Relaxed structures: amorphous SiO2/HfO2 with an oxide layer of 75% Nb and 25% In

Each slab has the added oxide between SiO2 below and HfO2 above. Learned potentials melted, quenched and relaxed it. DFT then relaxed only its middle, for up to 12 steps.

A slab (Hf24In2Nb6O114Si24), relaxed in r2SCAN:
170
Lattice="10.5 0 0 0 10.5 0 0 0 29" pbc="T T F"
O 6.755 5.609 5.014
O 3.919 6.022 5.004
O 9.316 6.219 5.022
O 10.026 8.776 5.021
O 8.464 3.611 5.189
O 1.366 6.71 5.187
O 8.96 0.891 5.403
Si 8.218 5.173 5.588
Si 10.4 7.28 5.589
O 2.693 2.35 5.701
Si 5.292 5.45 5.688
O 5.055 3.831 5.755
O 0.951 0.298 5.868
Si 9.948 10.167 5.871
Si 2.692 6.386 6.039
Si 8.991 2.382 6.108
O 4.995 1.237 6.396
Si 4.161 2.634 6.373
O 0.071 2.704 6.38
Si 1.38 1.749 6.467
O 3.12 7.67 6.933
O 5.299 9.043 7.007
O 2.547 5.173 7.132
O 5.401 6.365 7.055
O 8.339 5.241 7.207
O 10.437 7.407 7.219
O 9.418 9.768 7.369
Si 5.199 0.071 7.522
O 8.08 2.36 7.462
Si 4.609 7.704 7.59
O 3.86 3.095 7.895
O 1.715 1.569 8.03
O 6.625 0.3 8.229
Si 9.597 8.398 8.219
O 3.906 0.121 8.5
Si 3.162 4.442 8.46
O 8.208 7.57 8.488
Si 8.342 5.941 8.647
Si 7.208 1.767 8.683
O 6.173 2.985 8.949
Si 2.685 0.953 9.154
O 6.896 5.561 9.221
O 4.543 7.933 9.162
O 4.439 5.03 9.294
O 10.488 8.407 9.585
O 2.101 4.237 9.691
Si 5.909 4.422 9.673
O 9.38 5.395 9.77
O 1.791 0.009 10.11
O 7.809 1.353 10.133
O 3.201 2.03 10.228
O 2.397 7.309 10.464
Si 3.904 7.923 10.634
Si 0.884 7.842 10.84
Si 2.594 3.33 10.975
O 8.003 7.03 11.23
O 6.189 4.196 11.259
Si 9.22 5.933 11.328
O 3.683 9.345 11.419
Si 6.982 0.912 11.47
O 5.13 7.226 11.464
O 5.555 1.669 11.635
O 0.131 6.655 11.605
O 6.831 9.771 11.615
Si 2.239 10.091 11.623
O 3.812 3.761 11.942
O 1.415 3.074 12.045
O 1.086 9.003 11.967
Si 5.314 3.2 12.206
Nb 6.697 7.985 12.231
O 8.934 4.927 12.56
O 7.874 1.438 12.679
O 2.308 0.723 12.76
Si 1.476 2.027 13.309
O 10.423 1.66 13.475
O 8.257 7.212 13.694
O 5.668 3.304 13.755
O 5.898 7.985 13.858
Nb 8.786 1.407 14.316
Nb 8.37 5.296 14.423
O 8.899 10.027 14.439
O 0.707 7.406 14.649
O 8.335 3.453 14.729
O 2.024 2.485 14.752
Hf 9.411 8.223 15.029
O 6.624 5.385 15.254
O 6.924 1.384 15.355
O 3.815 6.74 15.564
Hf 6.186 3.251 15.663
Hf 5.671 7.308 15.744
O 1.887 4.99 15.894
O 9.209 6.121 15.879
Nb 2.026 7.173 15.955
O 9.624 1.519 16.068
O 7.636 8.277 16.137
O 2.276 8.985 16.131
O 5.177 9.186 16.094
O 4.255 3.306 16.251
Nb 2.386 3.391 16.489
In 6.882 10.26 16.618
O 9.916 8.495 17.148
In 3.661 10.118 17.09
O 7.583 3.21 17.439
O 0.242 3.351 17.54
O 2.474 1.252 17.596
O 5.367 0.715 17.788
Nb 9.243 2.127 17.775
O 1.61 6.962 17.807
O 6.288 6.994 17.804
Hf 8.379 7.046 17.773
O 8.264 0.306 18.126
O 2.49 4.097 18.405
O 0.073 0.92 18.703
O 5.417 4.155 18.677
O 9.004 5.414 18.751
Hf 9.785 9.557 18.793
O 3.839 8.727 18.884
O 8.473 8.215 19.317
Hf 7.335 4.176 19.353
Hf 0.267 4.29 19.386
Hf 1.941 1.006 19.469
Hf 2.28 7.511 19.532
O 9.112 3.053 19.558
Hf 5.504 7.585 19.632
Hf 5.538 0.876 19.723
Hf 3.902 4.133 19.788
O 3.809 1.947 19.884
O 3.881 6.273 19.852
O 1.27 9.413 19.902
O 6.645 2.406 20.214
O 1.262 2.676 20.233
O 1.198 5.91 20.215
O 6.636 5.954 20.227
O 6.168 9.47 20.159
O 5.112 0.708 21.827
O 10.362 0.713 21.825
O 5.116 4.209 21.828
O 10.365 4.215 21.826
O 5.118 7.714 21.83
O 10.369 7.707 21.828
O 2.387 0.708 22.021
O 7.637 0.71 22.024
O 2.391 4.209 22.023
O 7.641 4.21 22.021
O 2.396 7.708 22.021
O 7.643 7.707 22.023
Hf 1.273 2.459 22.308
Hf 6.523 2.46 22.311
Hf 1.275 5.96 22.311
Hf 6.527 5.958 22.312
Hf 1.276 9.457 22.308
Hf 6.524 9.457 22.312
Hf 3.858 0.707 23.41
Hf 9.108 0.709 23.409
Hf 3.858 4.206 23.411
Hf 9.11 4.209 23.411
Hf 3.862 7.707 23.413
Hf 9.112 7.708 23.411
O 2.709 2.456 23.837
O 5.15 2.458 23.78
O 7.96 2.461 23.838
O 10.4 2.461 23.777
O 2.712 5.959 23.841
O 5.153 5.956 23.781
O 7.963 5.958 23.84
O 10.404 5.959 23.783
O 2.711 9.457 23.837
O 5.153 9.46 23.785
O 7.962 9.457 23.838
O 10.402 9.461 23.776

A slab (Hf24In2Nb6O114Si24), relaxed in r2SCAN:
170
Lattice="10.5 0 0 0 10.5 0 0 0 30" pbc="T T F"
O 10.09 9.16 5.41
O 9.346 1.275 5.495
O 10.116 6.56 5.48
O 9.196 4.045 5.626
O 2.081 8.043 5.72
Si 0.441 7.893 5.992
O 7.469 5.895 6.16
Si 9.2 10.285 6.186
Si 9.087 5.543 6.271
O 4.703 9.292 6.31
O 7.614 9.796 6.282
Si 9.341 2.633 6.415
O 5.853 1.203 6.476
O 4.55 5.86 6.467
Si 3.198 8.731 6.792
Si 6.062 10.117 6.822
O 5.995 3.833 6.937
Si 6.083 5.442 6.934
O 0.166 2.857 7.317
Si 6.465 2.39 7.42
O 8.076 2.392 7.395
O 2.293 9.936 7.386
O 0.282 7.858 7.633
O 10.027 10.475 7.591
O 1.754 5.787 7.735
Si 3.392 6.002 7.668
O 9.614 5.577 7.848
O 3.493 7.612 7.945
Si 1.002 10.329 8.286
O 6.267 6.156 8.377
Si 0.398 6.431 8.444
O 6.15 9.936 8.438
O 3.85 4.76 8.638
O 1.461 1.271 8.867
O 6.029 2.026 8.937
Si 0.568 2.601 8.859
O 1.48 3.754 9.483
Si 6.256 0.553 9.613
O 9.666 2.59 9.672
O 1.022 9.446 9.656
Si 2.952 4.246 9.895
Si 6.471 6.271 9.976
O 0.32 6.477 10.039
O 7.814 0.601 10.084
O 7.294 7.621 10.412
O 3.112 8.06 10.611
Si 8.74 1.781 10.683
O 3.761 3.115 10.698
O 7.184 5.02 10.743
O 5.063 6.43 10.671
O 5.202 0.243 10.77
O 2.697 5.524 10.837
Si 1.92 9.086 10.951
Si 3.653 6.727 11.345
O 7.768 2.68 11.597
O 9.82 1.027 11.657
Si 0.254 6.757 11.656
O 2.675 10.332 11.653
Si 7.853 7.771 11.921
O 0.877 8.24 11.898
O 9.16 6.792 12.011
Si 4.237 0.136 12.094
Si 7.066 4.058 12.059
Si 4.086 3.111 12.294
O 8.145 9.302 12.33
O 5.52 3.859 12.502
O 0.9 5.738 12.726
O 4.212 1.598 12.797
O 3.706 6.768 12.929
Nb 9.275 0.092 13.147
O 2.877 3.854 13.057
O 6.918 7.159 13.132
O 4.857 9.6 13.119
O 0.202 3.345 13.299
O 7.871 4.554 13.409
Si 1.409 4.365 13.501
O 0.312 10 13.894
In 5.017 7.831 14.012
O 8.457 1.287 14.264
Nb 8.332 6.211 14.444
O 9.388 7.706 14.373
In 9.457 3.034 14.898
O 1.615 4.655 15.141
O 0.613 1.885 15.529
O 9.6 5.093 15.544
O 1.596 7.218 15.479
Hf 0.243 8.773 15.486
O 7.247 6.521 15.806
O 4.929 7.428 15.995
O 6.503 0.54 16.298
O 1.803 9.77 16.326
O 9.39 9.999 16.301
Nb 0.83 5.866 16.368
Nb 1.393 1.001 16.829
O 9.973 7.338 16.936
O 8.819 2.424 16.965
Nb 8.036 0.627 17.055
O 2.809 2.075 17.326
O 5.855 4.731 17.31
Nb 5.842 6.55 17.358
O 1.494 6.133 18.163
O 0.307 1.067 18.433
O 7.432 6.92 18.508
O 8.057 9.66 18.512
O 4.357 6.828 18.62
O 3.738 9.476 18.611
Hf 9.254 8.008 18.659
Hf 5.982 3.225 18.811
O 0.739 3.701 18.841
O 7.402 1.579 18.947
O 7.868 4.133 18.874
O 4.124 4.178 18.938
O 0.673 8.871 18.882
Hf 2.533 7.963 18.984
Hf 9.411 2.761 19.091
Hf 2.728 2.773 19.194
O 4.655 1.743 19.413
O 9.602 6.514 19.991
Hf 0.797 5.264 20.222
Hf 4.108 10.485 20.221
Hf 7.778 0.049 20.319
O 2.286 1.177 20.326
Hf 7.721 5.553 20.305
Hf 0.629 10.45 20.251
Hf 4.295 5.598 20.37
O 9.479 1.297 20.515
O 2.455 6.582 20.49
O 6.035 3.968 20.677
O 6.019 6.494 20.686
O 9.344 9.213 20.707
O 5.962 9.736 20.71
O 2.411 4.04 20.817
O 9.529 4.069 20.769
O 2.421 9.193 20.766
O 0.692 5.184 22.412
O 4.208 5.18 22.414
O 7.697 5.186 22.415
O 0.698 10.436 22.415
O 4.209 10.431 22.419
O 7.709 10.435 22.417
O 0.698 2.66 22.606
O 4.201 2.654 22.603
O 7.698 2.659 22.608
O 0.703 7.91 22.602
O 4.206 7.907 22.607
O 7.704 7.909 22.612
Hf 2.449 3.773 22.893
Hf 5.95 3.777 22.898
Hf 9.447 3.778 22.896
Hf 2.454 9.026 22.898
Hf 5.957 9.026 22.901
Hf 9.454 9.03 22.899
Hf 0.699 1.193 23.997
Hf 4.202 1.193 23.998
Hf 7.701 1.192 23.998
Hf 0.7 6.444 23.992
Hf 4.203 6.44 23.995
Hf 7.703 6.44 24
O 2.45 2.342 24.423
O 5.947 2.344 24.427
O 9.449 2.344 24.425
O 2.45 5.151 24.358
O 5.952 5.151 24.371
O 9.448 5.152 24.368
O 2.451 7.59 24.424
O 5.951 7.592 24.429
O 9.457 7.593 24.425
O 2.451 10.401 24.366
O 5.958 10.402 24.37
O 9.454 10.402 24.372

A slab (Hf24In2Nb6O114Si24), relaxed in r2SCAN:
170
Lattice="10.5 0 0 0 10.5 0 0 0 30" pbc="T T F"
O 8.869 8.301 5.472
O 10.175 5.834 5.593
O 0.759 0.532 5.729
O 6.502 7.397 5.719
O 6.655 10.052 5.722
O 0.396 3.266 5.775
O 6.299 2.237 5.858
O 8.28 4 5.873
O 0.887 8.255 6.034
Si 7.415 8.677 6.116
Si 10.03 7.358 6.16
Si 9.808 4.388 6.267
O 5.803 4.938 6.271
Si 6.811 3.659 6.465
Si 0.844 1.93 6.58
Si 6.358 0.833 6.703
Si 0.954 9.727 6.715
Si 6.037 6.415 6.914
O 2.39 1.992 7.143
O 4.859 0.7 7.419
O 2.43 9.941 7.383
O 7.738 0.859 7.602
O 4.779 7.23 7.556
O 9.678 7.114 7.723
O 10.159 9.803 7.737
O 10.222 1.77 7.779
O 7.6 8.695 7.758
Si 3.263 0.778 7.853
O 9.866 4.404 7.882
O 6.827 3.411 8.061
O 7.197 6.24 8.073
Si 9.21 0.554 8.249
Si 8.287 7.394 8.491
O 2.878 5.903 8.623
O 4.265 3.652 8.88
Si 3.914 7.117 8.899
O 1.629 3.729 9.236
Si 5.816 3.318 9.345
Si 0.066 4.169 9.307
O 3.106 8.44 9.347
O 3.165 0.976 9.428
Si 3.007 4.507 9.466
O 9.044 0.307 9.813
O 5.943 1.79 9.884
O 0.023 5.545 10.13
O 8.596 7.366 10.06
O 9.844 3.045 10.209
O 4.802 6.707 10.191
O 0.631 8.07 10.215
Si 2.114 8.489 10.643
O 6.137 4.23 10.675
Si 10.059 6.97 10.695
Si 3.016 0.748 11.012
O 3.211 4.875 11.127
O 2.057 9.972 11.262
Si 8.707 0.111 11.368
Si 5.887 1.098 11.354
O 7.092 0.057 11.541
Si 3.941 6.361 11.539
O 4.49 0.345 11.587
O 2.467 2.079 11.701
O 2.708 7.405 11.695
Si 9.552 2.946 11.796
O 9.23 9.204 11.938
O 8.235 3.793 12.09
O 9.344 1.382 12.159
Si 6.644 3.776 12.178
O 10.014 6.797 12.3
O 6.07 2.281 12.449
O 0.129 3.721 12.726
O 4.896 6.465 12.78
Hf 2.198 3.484 13.071
O 6.327 4.62 13.496
Nb 9.037 8.173 13.562
O 8.221 6.278 13.874
O 3.979 3.598 13.983
O 1.634 5.275 13.965
O 7.109 8.38 13.955
Nb 10.333 5.529 14.165
Nb 6.295 6.436 14.161
O 9.423 9.778 14.449
O 1.706 2.262 14.559
O 10.359 7.329 14.717
O 4.806 0.893 14.929
O 4.798 7.885 14.887
In 5.989 9.73 15.188
Nb 4.602 2.626 15.42
O 9.88 4.723 15.741
Si 9.073 0.012 15.858
O 7.526 0.381 15.882
O 10.016 1.338 16.028
O 6.123 5.983 15.952
Nb 1.354 1.734 16.3
O 6.032 3.345 16.36
O 2.377 0.248 16.527
O 3.357 5.651 16.599
Nb 4.334 7.266 16.618
O 3.206 2.835 16.701
O 9.58 9.486 17.009
O 5.715 8.952 17.138
O 3.062 8.332 17.353
O 0.987 3.227 17.599
Hf 6.196 4.646 17.875
In 9.819 4.556 17.864
Hf 2.634 4.419 18.026
O 8.029 5.555 18.322
O 5.175 6.474 18.267
O 4.511 0.895 18.419
O 1.009 5.722 18.432
O 0.964 0.792 18.468
Hf 2.775 10.061 18.478
O 7.996 0.285 18.797
O 4.503 3.959 18.769
Hf 6.073 9.942 18.819
Hf 9.929 9.865 18.873
O 6.808 3.154 19.152
O 1.315 8.896 19.345
O 9.651 3.081 19.489
O 9.488 8.083 19.572
O 4.263 9.095 19.586
O 6.659 8.317 19.839
Hf 4.401 2.192 19.926
O 2.497 3.321 19.87
Hf 8.015 1.901 20.005
Hf 0.924 2.121 19.983
Hf 8.01 6.777 20
Hf 0.898 7.02 19.964
Hf 4.703 7.226 20.07
O 2.771 0.839 20.409
O 2.837 6.344 20.372
O 9.839 0.701 20.542
O 6.135 0.907 20.508
O 6.236 5.862 20.562
O 9.784 5.85 20.58
O 1.009 1.942 22.139
O 4.512 1.938 22.139
O 8.017 1.942 22.143
O 4.515 7.188 22.148
O 8.02 7.19 22.147
O 1.013 7.193 22.151
O 1.016 4.666 22.347
O 4.512 4.662 22.337
O 8.017 4.665 22.342
O 1.016 9.913 22.339
O 4.517 9.911 22.333
O 8.021 9.913 22.337
Hf 2.767 0.528 22.619
Hf 6.268 0.529 22.622
Hf 9.768 0.532 22.625
Hf 2.765 5.78 22.635
Hf 6.265 5.779 22.628
Hf 9.767 5.782 22.636
Hf 1.014 3.19 23.729
Hf 4.513 3.19 23.724
Hf 8.015 3.193 23.729
Hf 1.017 8.447 23.734
Hf 4.518 8.444 23.729
Hf 8.019 8.445 23.73
O 2.763 1.897 24.09
O 6.264 1.897 24.095
O 9.765 1.9 24.1
O 6.27 7.149 24.1
O 2.767 7.151 24.105
O 9.766 7.152 24.109
O 2.766 4.339 24.162
O 6.261 4.339 24.152
O 9.764 4.341 24.161
O 2.77 9.594 24.152
O 6.268 9.591 24.151
O 9.768 9.596 24.157

A slab (Hf24In2Nb6O114Si24), relaxed in r2SCAN:
170
Lattice="10.5 0 0 0 10.5 0 0 0 30" pbc="T T F"
O 4.819 0.511 5.492
O 5.513 8.206 5.644
O 2.461 5.691 5.656
O 10.147 10.12 5.732
O 2.208 0.648 5.82
O 3.628 3.132 5.846
O 5.112 5.533 5.833
O 7.657 6.452 5.797
O 1.726 8.403 5.759
O 7.354 10.024 5.76
O 10.402 6.494 6.026
Si 5.764 9.775 6.087
Si 3.611 1.467 6.169
Si 6.106 6.777 6.236
Si 1.202 9.896 6.239
Si 3.704 4.766 6.259
Si 1.471 6.856 6.294
Si 8.765 9.824 6.577
Si 8.962 6.721 6.768
O 8.879 8.307 7.173
O 5.441 9.821 7.694
O 8.666 0.412 7.766
O 3.866 1.414 7.769
O 6.324 6.992 7.841
O 1.096 9.805 7.843
O 8.414 3.063 7.914
O 3.632 4.993 7.879
O 1.766 6.825 7.903
O 8.94 5.704 8.048
Si 5.03 0.634 8.586
O 6.371 1.542 8.636
Si 7.987 1.631 8.563
Si 3.048 6.274 8.724
Si 8.961 4.293 8.844
O 4.09 7.516 8.922
O 0.04 3.918 9.205
Si 5.726 7.463 9.276
Si 0.596 10.243 9.331
O 0.502 1.363 9.48
O 9.707 9.555 9.885
O 6.16 8.873 9.989
O 4.474 0.254 10.052
O 8.352 1.611 10.091
O 8.063 4.234 10.195
O 2.607 6.154 10.321
O 1.724 9.67 10.336
Si 0.48 2.739 10.358
O 6.398 6.451 10.435
Si 5.056 9.561 11.012
Si 8.249 2.866 11.081
O 1.884 2.713 11.213
O 4.085 8.289 11.277
Si 9.152 9.42 11.426
O 9.818 2.858 11.537
Si 3.008 7.136 11.582
O 8.351 7.991 11.577
Si 7.273 6.806 11.789
Si 1.531 9.569 11.949
O 8.219 0.075 11.965
O 6.936 2.672 12.02
O 1.877 8.015 12.335
O 10.476 9.598 12.368
O 2.38 0.344 12.521
Si 2.578 1.989 12.543
O 8.226 5.65 12.536
O 5.417 10.096 12.454
O 4.208 2.376 12.573
O 3.59 6.135 12.716
Si 5.649 2.957 13.035
O 6.137 7.045 12.968
O 5.595 4.538 13.25
In 6.963 0.392 13.421
Si 4.984 6.009 13.475
O 10.365 4.08 13.669
O 1.895 2.506 13.9
Nb 9.3 5.439 14.082
O 9.955 7.248 14.299
O 6.267 2.225 14.364
O 4.755 6.134 15.089
O 1.323 9.408 15.295
O 7.519 0.094 15.366
Hf 0.816 3.214 15.41
O 8.089 5.088 15.509
O 9.41 2.511 15.704
O 0.292 5.18 15.825
O 6.867 7.903 15.793
Nb 0.23 7.763 15.901
O 4.426 9.356 15.872
O 2.087 7.192 16.042
O 3.046 1.303 16.055
O 2.964 3.982 16.136
Hf 6.449 6.06 16.303
Hf 7.544 2.196 16.354
Nb 6.217 9.601 16.407
Nb 2.63 10.028 16.414
O 9.717 9.295 16.555
Nb 3.146 5.763 16.696
O 5.668 1.03 16.754
O 5.989 3.805 16.753
Hf 4.35 2.469 17.051
O 9.817 6.947 17.358
O 0.978 0.636 17.573
Hf 9.675 4.756 17.605
O 4.834 5.975 17.628
O 0.638 3.356 17.683
O 8.123 0.849 17.849
O 8.174 3.393 18.051
O 7.478 6.021 18.107
O 2.682 9.135 18.073
Nb 9.819 10.437 18.067
O 6.48 9.102 18.185
O 2.327 5.668 18.314
O 3.216 2.205 18.642
Hf 6.316 4.422 18.94
O 5.913 2.394 18.96
O 9.755 8.981 19.244
Hf 8.849 7.141 19.323
Hf 1.292 2.317 19.367
O 9.811 5.474 19.432
O 9.898 1.52 19.576
Hf 7.978 2.011 19.839
O 4.645 4.443 20.014
O 4.416 7.712 20.024
Hf 3.272 5.95 20.1
Hf 5.986 9.12 20.087
Hf 2.796 9.24 20.089
O 4.467 10.465 20.123
In 4.396 2.093 20.398
O 7.096 0.362 20.55
O 1.849 0.502 20.468
O 1.867 3.835 20.507
O 7.354 3.851 20.523
O 7.254 7.556 20.484
O 1.898 7.446 20.554
O 3.218 2.183 22.183
O 8.47 2.184 22.201
O 3.213 5.682 22.182
O 8.465 5.687 22.2
O 3.219 9.197 22.184
O 8.474 9.194 22.201
O 0.688 2.184 22.387
O 5.944 2.186 22.393
O 0.685 5.683 22.383
O 5.94 5.688 22.387
O 0.691 9.185 22.388
O 5.945 9.189 22.392
Hf 1.805 0.436 22.669
Hf 7.06 0.437 22.686
Hf 1.801 3.934 22.666
Hf 7.056 3.936 22.683
Hf 1.8 7.434 22.665
Hf 7.055 7.437 22.683
Hf 4.465 2.185 23.773
Hf 9.722 2.181 23.783
Hf 4.463 5.685 23.771
Hf 9.719 5.682 23.782
Hf 4.467 9.189 23.771
Hf 9.724 9.184 23.784
O 3.174 0.44 24.144
O 3.171 3.937 24.14
O 3.171 7.438 24.134
O 0.371 0.433 24.204
O 5.614 0.436 24.205
O 8.428 0.436 24.162
O 0.367 3.933 24.201
O 5.61 3.938 24.201
O 8.424 3.935 24.157
O 0.367 7.43 24.199
O 5.61 7.436 24.202
O 8.425 7.436 24.157

A slab (Hf24In2Nb6O114Si24), relaxed in r2SCAN:
170
Lattice="10.5 0 0 0 10.5 0 0 0 30" pbc="T T F"
O 3.032 5.545 5.43
O 3.666 2.724 5.507
O 1.016 7.548 5.464
O 8.821 7.913 5.731
O 10.329 9.98 5.655
O 4.324 0.111 5.891
O 6.169 8.656 5.855
O 1.853 0.997 6.038
O 6.963 6.157 6.095
Si 2.386 6.914 6.112
O 3.54 8.05 6.092
Si 10.304 8.427 6.133
O 9.912 2.078 6.151
Si 3.625 4.202 6.196
Si 3.38 1.358 6.358
Si 7.364 7.682 6.398
Si 4.714 9.126 6.436
Si 0.332 0.782 6.473
O 7.902 3.769 6.583
O 5.187 4.408 6.564
O 10.488 4.592 6.875
Si 6.7 4.818 6.941
Si 9.413 3.357 7.019
O 2.556 3.998 7.42
O 1.871 6.428 7.595
Si 1.29 4.928 7.831
O 10.494 8.426 7.763
O 3.558 1.579 7.965
O 7.48 7.823 7.998
O 4.841 9.188 8.037
O 0.295 0.471 8.077
O 9.469 2.91 8.579
O 6.757 5.049 8.552
Si 10.331 9.633 8.853
O 4.723 3.605 9.179
O 0.927 4.425 9.338
Si 4.299 2.038 9.373
O 8.823 9.692 9.368
Si 7.835 8.408 9.466
Si 5.171 9.668 9.529
O 5.338 0.78 9.565
Si 5.456 5.003 9.573
O 4.348 6.281 9.629
Si 10.48 3.166 9.833
O 0.921 9.283 9.929
O 6.505 8.997 10.117
O 0.771 1.783 10.244
O 4.044 8.932 10.433
O 8.477 7.338 10.498
Si 3.78 7.368 10.8
O 3.705 2.058 10.904
O 6.051 4.931 11.073
O 9.751 3.564 11.193
O 2.212 7.522 11.289
Si 1.209 8.801 11.416
Si 0.942 1.25 11.783
Si 9.101 7.241 12.004
O 4.538 6.834 12.121
O 10.309 8.344 12.127
O 1.683 10.246 12.08
O 9.708 5.806 12.289
Si 3.392 2.74 12.353
O 3.877 4.288 12.382
Si 5.127 5.336 12.351
O 10.035 1.058 12.529
O 1.814 2.436 12.483
Si 9.569 4.232 12.653
O 7.932 7.429 13.14
O 8.198 3.664 13.313
O 6.039 5.449 13.656
O 3.953 2.15 13.79
O 0.028 3.985 13.971
In 10.366 0.054 14.231
Nb 7.024 6.743 14.676
O 5.574 8.101 14.785
O 0.047 8.718 14.97
O 1.388 1.258 15.07
Hf 8.987 3.265 15.118
O 9.077 1.22 15.384
Nb 3.05 1.715 15.446
O 8.1 5.269 15.586
O 8.187 7.836 15.779
O 3.74 0.083 15.933
O 6.432 0.001 16.229
O 5.674 5.729 16.21
Si 9.668 8.315 16.246
Nb 5.128 9.241 16.199
O 2.879 5.875 16.444
O 7.395 2.81 16.61
O 10.165 3.754 16.794
In 0.934 5.354 16.765
O 2.991 2.865 16.934
Hf 8.089 0.749 17.107
O 10.436 7.203 17.198
O 3.474 8.28 17.2
Hf 7.204 4.66 17.276
O 9.493 9.559 17.305
Nb 4.376 6.372 17.429
O 5.886 8.022 17.428
O 8.764 1.829 18.629
O 3.922 4.878 18.611
O 6.161 5.738 18.663
O 1.213 4.673 18.777
O 8.584 4.742 18.76
O 1.4 9.881 18.794
O 7.489 10.198 18.792
O 1.331 2.136 18.881
O 4.708 2.309 18.895
O 4.683 9.963 18.913
Nb 3.078 3.104 18.972
Hf 10.086 3.28 19.089
O 8.274 7.654 19.119
Nb 3.025 8.876 19.06
Hf 10.218 8.378 19.155
O 1.679 7.435 19.431
Hf 6.428 8.464 19.382
O 4.32 7.356 19.473
Hf 1.223 0.725 20.43
Hf 8.207 0.761 20.418
Hf 5.031 5.565 20.42
Hf 8.178 5.945 20.407
Hf 4.934 0.858 20.454
Hf 1.214 5.734 20.482
O 3.028 1.81 20.61
O 10.05 6.917 20.586
O 6.616 1.826 20.689
O 10.052 1.822 20.696
O 10.03 9.732 20.689
O 3.048 4.586 20.85
O 10.115 4.433 20.852
O 6.623 4.506 20.934
O 6.493 7.052 20.863
O 2.986 9.673 20.86
O 6.459 9.779 20.957
O 1.297 0.384 22.547
O 4.804 0.386 22.541
O 1.293 5.632 22.547
O 4.803 5.631 22.543
O 8.299 5.631 22.547
O 8.307 0.38 22.55
O 1.297 3.107 22.735
O 4.8 3.11 22.736
O 8.298 3.103 22.736
O 1.302 8.36 22.738
O 4.805 8.361 22.727
O 8.307 8.356 22.738
Hf 3.048 4.228 23.029
Hf 6.551 4.228 23.03
Hf 10.047 4.226 23.029
Hf 3.054 9.479 23.025
Hf 6.558 9.479 23.025
Hf 10.054 9.479 23.036
Hf 1.3 1.643 24.128
Hf 4.801 1.644 24.125
Hf 8.3 1.642 24.131
Hf 1.298 6.893 24.127
Hf 4.801 6.896 24.12
Hf 8.3 6.891 24.128
O 3.056 0.355 24.492
O 6.552 0.355 24.494
O 10.055 0.354 24.508
O 3.049 5.607 24.493
O 6.552 5.605 24.499
O 10.048 5.602 24.499
O 3.055 8.046 24.55
O 3.049 2.796 24.555
O 6.549 2.796 24.56
O 10.048 2.794 24.556
O 6.549 8.047 24.55
O 10.051 8.044 24.563
